Relaxed point defects in Ta3Ru2O10 (P42/mnm)

Each is one defect in a periodic cell, named by the atoms that it adds and removes. Nearby atoms may have rearranged, and its site needn't be the most stable one. Unless it was free, the lattice is the bulk crystal's, which may come from another functional.

One O vacancy (O79Ru16Ta24, net moment 8 μB), relaxed in r2SCAN:
119
Lattice="9.5947 0 0 0 9.5947 0 0 0 14.7353" pbc="T T T"
Ta 4.8 -0.001 0.011
O 6.247 1.44 0.019
Ta -0.001 4.8 0.011
O 1.44 6.247 0.019
O 6.235 6.235 0.026
O 8.156 8.156 0.007
O 3.317 3.317 0.079
Ta 4.792 4.792 0.147
O 3.735 0.895 1.437
O 8.738 1.034 1.427
O 0.895 3.735 1.437
O 5.815 3.751 1.416
O 3.751 5.815 1.416
O 8.625 5.811 1.405
O 5.811 8.625 1.405
O 1.034 8.738 1.427
Ta 7.273 2.346 1.636
Ta 2.346 7.273 1.636
Ta 2.272 2.272 1.666
Ta 7.252 7.252 1.689
O 3.326 3.326 2.847
O 6.214 1.381 2.905
O 8.172 3.444 2.903
Ru 4.768 4.768 2.933
O 1.381 6.214 2.905
O 6.205 6.205 2.897
O 3.444 8.172 2.903
O 8.254 8.254 2.923
Ru 9.579 4.816 3.005
Ru 4.816 9.579 3.005
Ru 0.275 0.275 3.066
Ru 2.252 2.252 4.197
O 3.724 0.946 4.413
Ru 7.186 2.42 4.357
O 0.946 3.724 4.413
O 5.742 3.777 4.449
O 3.777 5.742 4.449
Ru 2.42 7.186 4.357
Ru 7.209 7.209 4.408
O 8.645 1.112 4.46
O 8.604 5.816 4.485
O 1.112 8.645 4.46
O 5.816 8.604 4.485
Ta 4.776 0.024 5.72
Ta 0.069 0.069 5.69
Ta 4.722 4.722 5.75
Ta 0.024 4.776 5.72
O 6.191 1.437 5.946
O 1.453 1.453 5.948
O 1.437 6.191 5.946
O 6.177 6.177 5.945
O 8.228 8.228 5.939
O 3.34 3.34 5.961
O 8.158 3.401 5.954
O 3.401 8.158 5.954
Ta 7.198 7.198 7.247
O 8.647 5.748 7.337
O 5.748 8.647 7.337
O 3.85 0.948 7.376
O 8.641 0.959 7.357
Ta 7.204 2.392 7.365
O 0.948 3.85 7.376
O 5.745 3.848 7.37
O 3.848 5.745 7.37
Ta 2.392 7.204 7.365
O 0.959 8.641 7.357
Ta 2.417 2.417 7.459
O 1.377 1.377 8.756
O 6.228 1.402 8.776
O 3.418 3.418 8.786
O 8.172 3.383 8.776
O 1.402 6.228 8.776
O 6.257 6.257 8.777
O 8.149 8.149 8.767
O 3.383 8.172 8.776
Ta 9.579 4.813 8.995
Ta 4.856 4.856 9.009
Ta 9.548 9.548 8.985
Ta 4.813 9.579 8.995
O 3.792 0.995 10.243
O 0.995 3.792 10.243
O 8.608 0.967 10.291
Ru 2.389 2.389 10.318
O 5.827 3.791 10.26
O 3.791 5.827 10.26
O 8.589 5.81 10.279
O 0.967 8.608 10.291
O 5.81 8.589 10.279
Ru 7.202 2.389 10.377
Ru 2.389 7.202 10.377
Ru 7.205 7.205 10.405
Ru 4.794 0.003 11.728
Ru 0.003 4.794 11.728
Ru 4.787 4.787 11.699
Ru 0.004 0.004 11.827
O 6.177 1.4 11.833
O 3.387 3.387 11.806
O 8.188 3.417 11.836
O 1.4 6.177 11.833
O 6.175 6.175 11.834
O 3.417 8.188 11.836
O 1.42 1.42 11.868
O 8.199 8.199 11.894
Ta 2.426 2.426 13.139
Ta 7.13 2.465 13.102
Ta 2.465 7.13 13.102
Ta 7.162 7.162 13.121
O 3.836 0.994 13.335
O 8.563 1.038 13.344
O 0.994 3.836 13.335
O 5.709 3.829 13.327
O 3.829 5.709 13.327
O 8.604 5.762 13.329
O 1.038 8.563 13.344
O 5.762 8.604 13.329
Ta 9.579 9.579 14.622
O 1.436 1.436 14.692
O 8.12 3.37 14.726
O 3.37 8.12 14.726
